Relaxed crystal structures

BaAs2S4 (Cc), relaxed in HSEsol:
{"group": "Cc", "cell": {"a": 9.601, "b": 8.198, "c": 10.207, "beta": 112.97}, "sites": [["Ba", "4a", 0, 0.1239, 0], ["As", "4a", 0.0668, 0.4502, 0.7643], ["As", "4a", 0.3363, 0.1549, 0.883], ["S", "4a", 0.0904, 0.1772, 0.7248], ["S", "4a", 0.205, 0.4419, 0.992], ["S", "4a", 0.3331, 0.0947, 0.2678], ["S", "4a", 0.4635, 0.3133, 0.8003]]}

Ba7SnAs16S32 (P1), relaxed in HSEsol:
{"group": "P1", "cell": {"a": 10.91, "b": 12.598, "c": 12.637, "alpha": 80.26, "beta": 113.37, "gamma": 113.31}, "sites": [["Sn", "1a", -0.0085, 0.0444, 0.975], ["Ba", "1a", 0.5029, 0.6816, 0.8075], ["Ba", "1a", -0.0002, 0.5597, 0.4384], ["Ba", "1a", 0.5031, 0.1904, 0.3149], ["Ba", "1a", 0.0055, 0.5635, 0.934], ["Ba", "1a", 0.5017, 0.1809, 0.8108], ["Ba", "1a", 0.0009, 0.0613, 0.4418], ["Ba", "1a", 0.5015, 0.6909, 0.3192], ["As", "1a", 0.7604, 0.577, 0.12], ["As", "1a", 0.2592, 0.3675, 0.8284], ["As", "1a", 0.8858, 0.8561, 0.2034], ["As", "1a", 0.3851, 0.4467, 0.1033], ["As", "1a", 0.7697, 0.0731, 0.6336], ["As", "1a", 0.2636, 0.8753, 0.3237], ["As", "1a", 0.8885, 0.3515, 0.6997], ["As", "1a", 0.3844, 0.9422, 0.6017], ["As", "1a", 0.7573, 0.0782, 0.1168], ["As", "1a", 0.2639, 0.866, 0.8264], ["As", "1a", 0.8869, 0.3592, 0.1925], ["As", "1a", 0.3768, 0.9504, 0.0954], ["As", "1a", 0.7628, 0.5764, 0.6251], ["As", "1a", 0.2678, 0.3738, 0.3256], ["As", "1a", 0.893, 0.859, 0.7], ["As", "1a", 0.3835, 0.4413, 0.6053], ["S", "1a", 0.7218, 0.4075, 0.2237], ["S", "1a", 0.2212, 0.4714, 0.6563], ["S", "1a", 0.9884, 0.6183, 0.1665], ["S", "1a", 0.4873, 0.4125, 0.8648], ["S", "1a", 0.2729, 0.5165, 0.9203], ["S", "1a", 0.7669, 0.6729, 0.2627], ["S", "1a", 0.8083, 0.8409, 0.0155], ["S", "1a", 0.2954, 0.2623, 0.0781], ["S", "1a", 0.7346, 0.9052, 0.7407], ["S", "1a", 0.223, 0.9864, 0.1555], ["S", "1a", 0.9943, 0.1046, 0.6726], ["S", "1a", 0.4927, 0.9267, 0.3665], ["S", "1a", 0.2674, 0.0148, 0.421], ["S", "1a", 0.7863, 0.1707, 0.7786], ["S", "1a", 0.805, 0.3197, 0.516], ["S", "1a", 0.3034, 0.7584, 0.5711], ["S", "1a", 0.7233, 0.911, 0.2271], ["S", "1a", 0.2216, 0.9684, 0.6551], ["S", "1a", 0.9888, 0.1195, 0.1583], ["S", "1a", 0.493, 0.9147, 0.8653], ["S", "1a", 0.259, 0.0084, 0.9131], ["S", "1a", 0.7765, 0.1743, 0.2626], ["S", "1a", 0.8016, 0.3281, 0.01], ["S", "1a", 0.2981, 0.7643, 0.0821], ["S", "1a", 0.7255, 0.4034, 0.7274], ["S", "1a", 0.2297, 0.4835, 0.1589], ["S", "1a", 0.9911, 0.6168, 0.6679], ["S", "1a", 0.4974, 0.4247, 0.3686], ["S", "1a", 0.2676, 0.5116, 0.4222], ["S", "1a", 0.7739, 0.6699, 0.7697], ["S", "1a", 0.7979, 0.8282, 0.5149], ["S", "1a", 0.303, 0.2577, 0.5747]]}

Ba7CdAs16S32 (P1), relaxed in HSEsol:
{"group": "P1", "cell": {"a": 10.965, "b": 12.527, "c": 12.745, "alpha": 79.92, "beta": 114.39, "gamma": 114.34}, "sites": [["Cd", "1a", -0.0175, 0.1043, 0.9853], ["Ba", "1a", 0.5164, 0.6858, 0.8231], ["Ba", "1a", 0.0052, 0.5781, 0.4199], ["Ba", "1a", 0.4998, 0.1874, 0.3142], ["Ba", "1a", 0.006, 0.5682, 0.9348], ["Ba", "1a", 0.5141, 0.1823, 0.8177], ["Ba", "1a", -0.0028, 0.0628, 0.4336], ["Ba", "1a", 0.5151, 0.6943, 0.3185], ["As", "1a", 0.7636, 0.5895, 0.1048], ["As", "1a", 0.2492, 0.3629, 0.8154], ["As", "1a", 0.8908, 0.8806, 0.1882], ["As", "1a", 0.361, 0.4285, 0.0914], ["As", "1a", 0.7515, 0.0801, 0.6481], ["As", "1a", 0.2777, 0.8716, 0.3326], ["As", "1a", 0.9124, 0.3984, 0.6765], ["As", "1a", 0.3839, 0.9457, 0.61], ["As", "1a", 0.7485, 0.0923, 0.1208], ["As", "1a", 0.2638, 0.8676, 0.8307], ["As", "1a", 0.8815, 0.369, 0.195], ["As", "1a", 0.3816, 0.949, 0.1025], ["As", "1a", 0.7376, 0.5755, 0.6269], ["As", "1a", 0.2736, 0.3748, 0.3293], ["As", "1a", 0.9014, 0.8848, 0.6923], ["As", "1a", 0.3861, 0.4477, 0.6055], ["S", "1a", 0.7112, 0.4203, 0.2085], ["S", "1a", 0.225, 0.4809, 0.6531], ["S", "1a", 0.9933, 0.6294, 0.1589], ["S", "1a", 0.4807, 0.4093, 0.8681], ["S", "1a", 0.2579, 0.506, 0.9138], ["S", "1a", 0.7701, 0.6897, 0.2412], ["S", "1a", 0.8249, 0.8767, 0.0019], ["S", "1a", 0.2647, 0.2385, 0.0619], ["S", "1a", 0.7067, 0.8911, 0.7073], ["S", "1a", 0.2227, 0.9708, 0.1619], ["S", "1a", 0.9673, 0.0964, 0.6577], ["S", "1a", 0.5095, 0.928, 0.38], ["S", "1a", 0.2703, 0.0102, 0.4247], ["S", "1a", 0.8129, 0.17, 0.8097], ["S", "1a", 0.8166, 0.3388, 0.4999], ["S", "1a", 0.3001, 0.7581, 0.5899], ["S", "1a", 0.7179, 0.9169, 0.2166], ["S", "1a", 0.2241, 0.9764, 0.6618], ["S", "1a", 0.9847, 0.1453, 0.1751], ["S", "1a", 0.4939, 0.9154, 0.8739], ["S", "1a", 0.2658, 0.0103, 0.9208], ["S", "1a", 0.7659, 0.1843, 0.2674], ["S", "1a", 0.8012, 0.3378, 0.0126], ["S", "1a", 0.306, 0.7609, 0.0837], ["S", "1a", 0.7293, 0.3975, 0.7199], ["S", "1a", 0.2238, 0.4748, 0.1558], ["S", "1a", 0.9683, 0.6044, 0.6522], ["S", "1a", 0.5019, 0.4245, 0.3663], ["S", "1a", 0.2786, 0.5196, 0.4209], ["S", "1a", 0.7769, 0.6687, 0.7769], ["S", "1a", 0.821, 0.8203, 0.5162], ["S", "1a", 0.3018, 0.2614, 0.5778]]}

Ba7ZnAs16S32 (P1), relaxed in HSEsol:
{"group": "P1", "cell": {"a": 11.008, "b": 12.503, "c": 12.74, "alpha": 79.54, "beta": 114.36, "gamma": 115.26}, "sites": [["Zn", "1a", -0.0294, 0.1087, 0.9921], ["Ba", "1a", 0.5183, 0.6848, 0.827], ["Ba", "1a", 0.0102, 0.5866, 0.4167], ["Ba", "1a", 0.4948, 0.1861, 0.3107], ["Ba", "1a", 0.0066, 0.57, 0.9325], ["Ba", "1a", 0.5143, 0.1821, 0.8193], ["Ba", "1a", -0.0036, 0.0685, 0.4308], ["Ba", "1a", 0.5185, 0.6938, 0.3197], ["As", "1a", 0.7649, 0.5968, 0.1024], ["As", "1a", 0.2409, 0.3585, 0.8145], ["As", "1a", 0.8952, 0.895, 0.1876], ["As", "1a", 0.3447, 0.4168, 0.089], ["As", "1a", 0.7595, 0.0843, 0.66], ["As", "1a", 0.2812, 0.8677, 0.3372], ["As", "1a", 0.9127, 0.4035, 0.6699], ["As", "1a", 0.3854, 0.9471, 0.6125], ["As", "1a", 0.7384, 0.0972, 0.1174], ["As", "1a", 0.2659, 0.8647, 0.8334], ["As", "1a", 0.8786, 0.3766, 0.194], ["As", "1a", 0.382, 0.9467, 0.105], ["As", "1a", 0.7357, 0.5754, 0.6254], ["As", "1a", 0.2688, 0.3723, 0.3311], ["As", "1a", 0.9035, 0.8883, 0.693], ["As", "1a", 0.3851, 0.4485, 0.6073], ["S", "1a", 0.7091, 0.4271, 0.2075], ["S", "1a", 0.2229, 0.4797, 0.6535], ["S", "1a", 0.9934, 0.6356, 0.1538], ["S", "1a", 0.473, 0.4049, 0.8708], ["S", "1a", 0.2517, 0.5022, 0.9138], ["S", "1a", 0.7772, 0.699, 0.2398], ["S", "1a", 0.8357, 0.8941, 0.0016], ["S", "1a", 0.2373, 0.2249, 0.0565], ["S", "1a", 0.709, 0.8914, 0.7098], ["S", "1a", 0.2214, 0.9629, 0.1648], ["S", "1a", 0.9698, 0.1004, 0.6578], ["S", "1a", 0.5133, 0.9288, 0.3845], ["S", "1a", 0.2685, 0.0058, 0.4259], ["S", "1a", 0.8255, 0.1715, 0.8249], ["S", "1a", 0.8141, 0.3454, 0.4927], ["S", "1a", 0.3035, 0.7575, 0.5959], ["S", "1a", 0.7148, 0.9208, 0.2129], ["S", "1a", 0.2237, 0.9735, 0.664], ["S", "1a", 0.9743, 0.1544, 0.1642], ["S", "1a", 0.4963, 0.9157, 0.8754], ["S", "1a", 0.2668, 0.0066, 0.9232], ["S", "1a", 0.7641, 0.1889, 0.2677], ["S", "1a", 0.7949, 0.3441, 0.0115], ["S", "1a", 0.3089, 0.7575, 0.0867], ["S", "1a", 0.7303, 0.3965, 0.718], ["S", "1a", 0.2176, 0.4709, 0.1566], ["S", "1a", 0.9672, 0.6091, 0.6484], ["S", "1a", 0.496, 0.4209, 0.366], ["S", "1a", 0.2793, 0.5201, 0.4222], ["S", "1a", 0.7758, 0.6678, 0.776], ["S", "1a", 0.8221, 0.8238, 0.5164], ["S", "1a", 0.3012, 0.2607, 0.5807]]}

Ba7SrAs16S32 (P1), relaxed in HSEsol:
{"group": "P1", "cell": {"a": 10.914, "b": 12.607, "c": 12.594, "alpha": 80.85, "beta": 113.25, "gamma": 113.05}, "sites": [["Sr", "1a", 0.0011, 0.0594, 0.9439], ["Ba", "1a", 0.503, 0.6891, 0.8158], ["Ba", "1a", 0.0013, 0.5616, 0.4377], ["Ba", "1a", 0.5006, 0.1872, 0.3113], ["Ba", "1a", 0.0009, 0.5629, 0.937], ["Ba", "1a", 0.5014, 0.1866, 0.8146], ["Ba", "1a", 0.001, 0.0652, 0.441], ["Ba", "1a", 0.5015, 0.6887, 0.3127], ["As", "1a", 0.764, 0.5769, 0.1231], ["As", "1a", 0.2639, 0.3733, 0.8232], ["As", "1a", 0.8871, 0.8556, 0.1985], ["As", "1a", 0.3809, 0.4421, 0.0999], ["As", "1a", 0.7733, 0.0736, 0.6331], ["As", "1a", 0.2621, 0.8748, 0.3259], ["As", "1a", 0.8887, 0.3523, 0.6985], ["As", "1a", 0.3842, 0.9472, 0.6045], ["As", "1a", 0.7638, 0.0759, 0.1211], ["As", "1a", 0.2596, 0.8729, 0.8258], ["As", "1a", 0.8844, 0.3545, 0.1958], ["As", "1a", 0.3805, 0.9471, 0.1021], ["As", "1a", 0.7611, 0.5727, 0.6226], ["As", "1a", 0.265, 0.3728, 0.3248], ["As", "1a", 0.8876, 0.85, 0.7001], ["As", "1a", 0.3864, 0.447, 0.6027], ["S", "1a", 0.7229, 0.4072, 0.2267], ["S", "1a", 0.2276, 0.481, 0.6558], ["S", "1a", 0.9923, 0.6158, 0.1717], ["S", "1a", 0.4932, 0.422, 0.8657], ["S", "1a", 0.2679, 0.5147, 0.9198], ["S", "1a", 0.7705, 0.6729, 0.2658], ["S", "1a", 0.8063, 0.8315, 0.0134], ["S", "1a", 0.2946, 0.2578, 0.0704], ["S", "1a", 0.7373, 0.908, 0.7425], ["S", "1a", 0.2213, 0.9792, 0.1562], ["S", "1a", 1.002, 0.1113, 0.6846], ["S", "1a", 0.4906, 0.9225, 0.3662], ["S", "1a", 0.2697, 0.0177, 0.4226], ["S", "1a", 0.782, 0.1714, 0.7756], ["S", "1a", 0.8062, 0.3192, 0.515], ["S", "1a", 0.303, 0.7632, 0.5772], ["S", "1a", 0.7255, 0.9086, 0.2285], ["S", "1a", 0.2223, 0.9774, 0.6566], ["S", "1a", 0.9918, 0.115, 0.1672], ["S", "1a", 0.489, 0.9214, 0.8688], ["S", "1a", 0.2626, 0.0152, 0.9208], ["S", "1a", 0.7702, 0.1722, 0.2639], ["S", "1a", 0.8016, 0.327, 0.0114], ["S", "1a", 0.2988, 0.7625, 0.0767], ["S", "1a", 0.7241, 0.403, 0.7261], ["S", "1a", 0.2245, 0.4771, 0.1554], ["S", "1a", 0.9902, 0.6156, 0.67], ["S", "1a", 0.4934, 0.4211, 0.3647], ["S", "1a", 0.2704, 0.5155, 0.4202], ["S", "1a", 0.7663, 0.6678, 0.7652], ["S", "1a", 0.7972, 0.8299, 0.5141], ["S", "1a", 0.3023, 0.2626, 0.5764]]}

Ba7MgAs16S32 (P1), relaxed in HSEsol:
{"group": "P1", "cell": {"a": 10.778, "b": 12.565, "c": 12.774, "alpha": 81.29, "beta": 113.88, "gamma": 112.02}, "sites": [["Mg", "1a", -0.2179, -0.0045, 0.8952], ["Ba", "1a", 0.5038, 0.6753, 0.8122], ["Ba", "1a", -0.0059, 0.5597, 0.4302], ["Ba", "1a", 0.5086, 0.1903, 0.3121], ["Ba", "1a", -0.0034, 0.5593, 0.9371], ["Ba", "1a", 0.5109, 0.1907, 0.8167], ["Ba", "1a", -0.0088, 0.0494, 0.4324], ["Ba", "1a", 0.5183, 0.6921, 0.3186], ["As", "1a", 0.7456, 0.5837, 0.131], ["As", "1a", 0.2617, 0.3702, 0.8307], ["As", "1a", 0.8964, 0.9002, 0.1662], ["As", "1a", 0.3879, 0.4489, 0.1059], ["As", "1a", 0.7339, 0.0846, 0.62], ["As", "1a", 0.268, 0.8747, 0.3134], ["As", "1a", 0.9049, 0.3907, 0.6886], ["As", "1a", 0.3821, 0.9389, 0.5924], ["As", "1a", 0.7116, 0.081, 0.1138], ["As", "1a", 0.2792, 0.8745, 0.8246], ["As", "1a", 0.8969, 0.3794, 0.1913], ["As", "1a", 0.3763, 0.9469, 0.0959], ["As", "1a", 0.7381, 0.5808, 0.6305], ["As", "1a", 0.2701, 0.3765, 0.3226], ["As", "1a", 0.901, 0.8909, 0.692], ["As", "1a", 0.3767, 0.4385, 0.6029], ["S", "1a", 0.7157, 0.4072, 0.2201], ["S", "1a", 0.2204, 0.4755, 0.6602], ["S", "1a", 0.9729, 0.5988, 0.1639], ["S", "1a", 0.4929, 0.4148, 0.8743], ["S", "1a", 0.2714, 0.5177, 0.9229], ["S", "1a", 0.7909, 0.69, 0.275], ["S", "1a", 0.8155, 0.8207, -0.0012], ["S", "1a", 0.2932, 0.2675, 0.0822], ["S", "1a", 0.6975, 0.901, 0.7001], ["S", "1a", 0.2232, 0.9869, 0.154], ["S", "1a", 0.9585, 0.0947, 0.6493], ["S", "1a", 0.5017, 0.9239, 0.3703], ["S", "1a", 0.2641, 0.0087, 0.416], ["S", "1a", 0.7794, 0.1689, 0.7797], ["S", "1a", 0.8152, 0.3248, 0.5159], ["S", "1a", 0.2904, 0.7549, 0.579], ["S", "1a", 0.71, 0.908, 0.2036], ["S", "1a", 0.2422, 0.9854, 0.6622], ["S", "1a", 0.9179, 0.0918, 0.0946], ["S", "1a", 0.5142, 0.9117, 0.8838], ["S", "1a", 0.2673, 0.01, 0.9139], ["S", "1a", 0.788, 0.1792, 0.2727], ["S", "1a", 0.8118, 0.3265, 0.0145], ["S", "1a", 0.2959, 0.7622, 0.0803], ["S", "1a", 0.718, 0.4047, 0.7206], ["S", "1a", 0.235, 0.4928, 0.1645], ["S", "1a", 0.9676, 0.5946, 0.6611], ["S", "1a", 0.5021, 0.4221, 0.373], ["S", "1a", 0.2705, 0.5126, 0.4236], ["S", "1a", 0.7812, 0.6777, 0.7794], ["S", "1a", 0.824, 0.8205, 0.5212], ["S", "1a", 0.2933, 0.2554, 0.5764]]}

Ba7PbAs16S32 (P1), relaxed in HSEsol:
{"group": "P1", "cell": {"a": 10.923, "b": 12.596, "c": 12.624, "alpha": 80.37, "beta": 113.33, "gamma": 113.32}, "sites": [["Pb", "1a", -0.0099, 0.0518, 0.96], ["Ba", "1a", 0.5026, 0.6842, 0.8107], ["Ba", "1a", 0.0007, 0.5617, 0.4378], ["Ba", "1a", 0.5018, 0.1891, 0.3134], ["Ba", "1a", 0.0041, 0.5642, 0.9357], ["Ba", "1a", 0.5015, 0.183, 0.8127], ["Ba", "1a", 0.0007, 0.0631, 0.4405], ["Ba", "1a", 0.5016, 0.6903, 0.3164], ["As", "1a", 0.7615, 0.578, 0.121], ["As", "1a", 0.2599, 0.3692, 0.8263], ["As", "1a", 0.8853, 0.8578, 0.1999], ["As", "1a", 0.3824, 0.4447, 0.1017], ["As", "1a", 0.7707, 0.0745, 0.6323], ["As", "1a", 0.2645, 0.8749, 0.3246], ["As", "1a", 0.89, 0.3534, 0.6997], ["As", "1a", 0.3839, 0.9443, 0.6023], ["As", "1a", 0.757, 0.0789, 0.1179], ["As", "1a", 0.2618, 0.8684, 0.8258], ["As", "1a", 0.8851, 0.3585, 0.194], ["As", "1a", 0.3785, 0.9495, 0.0974], ["As", "1a", 0.7619, 0.5749, 0.6242], ["As", "1a", 0.2667, 0.3733, 0.3258], ["As", "1a", 0.891, 0.856, 0.6994], ["As", "1a", 0.3842, 0.4436, 0.6043], ["S", "1a", 0.7219, 0.4086, 0.2254], ["S", "1a", 0.2229, 0.4748, 0.6558], ["S", "1a", 0.9894, 0.6183, 0.1682], ["S", "1a", 0.4885, 0.4158, 0.8652], ["S", "1a", 0.2697, 0.5154, 0.9198], ["S", "1a", 0.7688, 0.6745, 0.2635], ["S", "1a", 0.8048, 0.8369, 0.0132], ["S", "1a", 0.2942, 0.26, 0.0753], ["S", "1a", 0.735, 0.9065, 0.7398], ["S", "1a", 0.2236, 0.9835, 0.1561], ["S", "1a", 0.9961, 0.1079, 0.6748], ["S", "1a", 0.4935, 0.9255, 0.3678], ["S", "1a", 0.2674, 0.0151, 0.421], ["S", "1a", 0.7856, 0.1709, 0.7781], ["S", "1a", 0.8054, 0.3205, 0.5163], ["S", "1a", 0.3031, 0.76, 0.5742], ["S", "1a", 0.723, 0.9108, 0.2265], ["S", "1a", 0.2217, 0.972, 0.6554], ["S", "1a", 0.9867, 0.1203, 0.1596], ["S", "1a", 0.4908, 0.9172, 0.8664], ["S", "1a", 0.2597, 0.0106, 0.9158], ["S", "1a", 0.7733, 0.1743, 0.2639], ["S", "1a", 0.8001, 0.3292, 0.0107], ["S", "1a", 0.2986, 0.7635, 0.0802], ["S", "1a", 0.7257, 0.4032, 0.7278], ["S", "1a", 0.227, 0.4806, 0.1576], ["S", "1a", 0.9904, 0.6159, 0.6686], ["S", "1a", 0.4956, 0.4234, 0.3673], ["S", "1a", 0.2684, 0.5131, 0.4214], ["S", "1a", 0.7713, 0.6696, 0.7678], ["S", "1a", 0.7981, 0.8281, 0.5142], ["S", "1a", 0.3027, 0.2595, 0.5756]]}

Ba7CaAs16S32 (P1), relaxed in HSEsol:
{"group": "P1", "cell": {"a": 10.874, "b": 12.586, "c": 12.579, "alpha": 80.8, "beta": 113.32, "gamma": 113.13}, "sites": [["Ca", "1a", -0.0021, 0.0547, 0.9504], ["Ba", "1a", 0.5046, 0.6901, 0.8179], ["Ba", "1a", 0.0011, 0.5609, 0.4372], ["Ba", "1a", 0.4993, 0.1861, 0.309], ["Ba", "1a", 0.0009, 0.5638, 0.9358], ["Ba", "1a", 0.5008, 0.1854, 0.8162], ["Ba", "1a", 0.0009, 0.0674, 0.4435], ["Ba", "1a", 0.5014, 0.6889, 0.3128], ["As", "1a", 0.7631, 0.5789, 0.1227], ["As", "1a", 0.2625, 0.3727, 0.8222], ["As", "1a", 0.89, 0.8589, 0.2008], ["As", "1a", 0.3774, 0.438, 0.0979], ["As", "1a", 0.7798, 0.0723, 0.6401], ["As", "1a", 0.2593, 0.8753, 0.3263], ["As", "1a", 0.8923, 0.3512, 0.7], ["As", "1a", 0.385, 0.9483, 0.6055], ["As", "1a", 0.7628, 0.0771, 0.1185], ["As", "1a", 0.2563, 0.8716, 0.8264], ["As", "1a", 0.8851, 0.3569, 0.1949], ["As", "1a", 0.3777, 0.9478, 0.1013], ["As", "1a", 0.7584, 0.5707, 0.6217], ["As", "1a", 0.2642, 0.3714, 0.325], ["As", "1a", 0.8911, 0.8489, 0.7028], ["As", "1a", 0.3881, 0.4477, 0.6032], ["S", "1a", 0.7213, 0.408, 0.2251], ["S", "1a", 0.2292, 0.4828, 0.6557], ["S", "1a", 0.9919, 0.6173, 0.1705], ["S", "1a", 0.4933, 0.4217, 0.8663], ["S", "1a", 0.2667, 0.5143, 0.9193], ["S", "1a", 0.7713, 0.6749, 0.2663], ["S", "1a", 0.8104, 0.8366, 0.0149], ["S", "1a", 0.2879, 0.2533, 0.0656], ["S", "1a", 0.7496, 0.9102, 0.7551], ["S", "1a", 0.2173, 0.9791, 0.1555], ["S", "1a", 1.0091, 0.1096, 0.6917], ["S", "1a", 0.4884, 0.9225, 0.3661], ["S", "1a", 0.2695, 0.0192, 0.4236], ["S", "1a", 0.7913, 0.1714, 0.7833], ["S", "1a", 0.8088, 0.3139, 0.5171], ["S", "1a", 0.3049, 0.7639, 0.5781], ["S", "1a", 0.7261, 0.9109, 0.2288], ["S", "1a", 0.2205, 0.976, 0.6568], ["S", "1a", 0.9911, 0.1153, 0.1612], ["S", "1a", 0.4873, 0.9212, 0.8714], ["S", "1a", 0.2557, 0.0134, 0.9203], ["S", "1a", 0.772, 0.1737, 0.2627], ["S", "1a", 0.8019, 0.3281, 0.0106], ["S", "1a", 0.2976, 0.7625, 0.0776], ["S", "1a", 0.7242, 0.4004, 0.725], ["S", "1a", 0.2233, 0.4753, 0.155], ["S", "1a", 0.9888, 0.6172, 0.6677], ["S", "1a", 0.4932, 0.4195, 0.3642], ["S", "1a", 0.2704, 0.5149, 0.4199], ["S", "1a", 0.7639, 0.6662, 0.7643], ["S", "1a", 0.7933, 0.8343, 0.5159], ["S", "1a", 0.3031, 0.2627, 0.5774]]}
